Relaxed surfaces of CeCuNi4 (P-6m2)

Miller indices refer to the conventional cell with roughly a = 4.9 Å, c = 4.0 Å. A slab's termination, or an adsorbate's site, needn't be the most stable one. Unless it was free, the lattice is the bulk crystal's, which may come from another functional.

A (10-10) slab (2 Ce, 2 Cu and 8 Ni atoms), relaxed in RPBE with the first 6 atoms held:
12
Lattice="4.0299 0 0 0 4.9882 0 0 0 22.7799" pbc="T T F"
Cu 0 2.494 6.578
Ni 2.015 1.285 7.394
Ni 2.015 3.703 7.394
Ni 0 0 7.857
Ni 2.015 0 9.411
Ce 0 2.494 9.42
Cu 0 0 10.846
Ni 2.015 1.232 11.644
Ni 2.015 3.756 11.644
Ni 0 2.494 12.373
Ce 0 0 13.667
Ni 2.015 2.494 13.72

A (10-10) slab (2 Ce, 2 Cu and 8 Ni atoms), relaxed in RPBE with the first 6 atoms held:
12
Lattice="4.0299 0 0 0 4.9882 0 0 0 22.7799" pbc="T T F"
Ce 0 0 6.626
Ni 2.015 2.494 6.593
Ni 0 2.494 7.925
Ni 2.015 1.255 8.696
Ni 2.015 3.734 8.696
Cu 0 0 9.42
Ni 2.015 0 10.854
Ce 0 2.494 10.963
Ni 0 0 12.44
Ni 2.015 1.283 12.906
Ni 2.015 3.706 12.906
Cu 0 2.494 13.773

A (10-10) slab with N added as an adsorbate (4 Ce, 4 Cu, 1 N and 16 Ni atoms), relaxed in RPBE with the first 12 atoms held:
25
Lattice="4.0299 4.9882 0 -4.0299 4.9882 0 0 0 22.7799" pbc="T T F"
Cu 0 2.494 6.578
Cu 0 7.482 6.578
Ni -2.015 3.703 7.394
Ni 2.015 3.703 7.394
Ni -2.015 6.274 7.394
Ni 2.015 6.274 7.394
Ni 0 0 7.857
Ni 0 4.988 7.857
Ce 0 2.494 9.42
Ni -2.015 4.988 9.411
Ni 2.015 4.988 9.411
Ce 0 7.482 9.42
Cu -4.026 4.988 10.899
Cu -0.004 4.988 10.899
Ni 2.015 3.683 11.503
Ni -2.015 3.714 11.574
Ni 2.015 6.205 11.633
Ni -2.015 6.188 11.69
Ni -0.005 2.444 12.292
Ni 0.005 7.433 12.292
Ni -2.015 2.62 13.662
Ni 2.015 2.652 13.676
Ce 0.138 4.963 13.834
Ce 3.892 4.963 13.834
N 2.015 4.284 14.629

A (10-10) slab with N added as an adsorbate (4 Ce, 4 Cu, 1 N and 16 Ni atoms), relaxed in RPBE with the first 12 atoms held:
25
Lattice="4.0299 4.9882 0 -4.0299 4.9882 0 0 0 22.7799" pbc="T T F"
Cu 0 2.494 6.578
Cu 0 7.482 6.578
Ni -2.015 3.703 7.394
Ni 2.015 3.703 7.394
Ni -2.015 6.274 7.394
Ni 2.015 6.274 7.394
Ni 0 0 7.857
Ni 0 4.988 7.857
Ce 0 2.494 9.42
Ni -2.015 4.988 9.411
Ni 2.015 4.988 9.411
Ce 0 7.482 9.42
Cu 0 5.039 10.872
Cu 0 9.926 10.872
Ni -1.941 3.752 11.628
Ni 1.941 3.752 11.628
Ni -2.089 6.224 11.628
Ni 2.089 6.224 11.628
Ni 0 7.482 12.069
Ni 0 2.494 12.587
Ni -1.853 7.483 13.718
Ni 1.853 7.483 13.718
Ce 0 5.178 13.755
Ce 0 9.786 13.755
N 0 7.482 14.268
